Relaxed crystal structures

HfS2 (P-3m1), relaxed in vdW-DF3-opt2:
{"group": "P-3m1", "cell": {"a": 3.613, "c": 5.806}, "sites": [["Hf", "1a", 0, 0, 0], ["S", "2d", "1/3", "2/3", 0.2505]]}
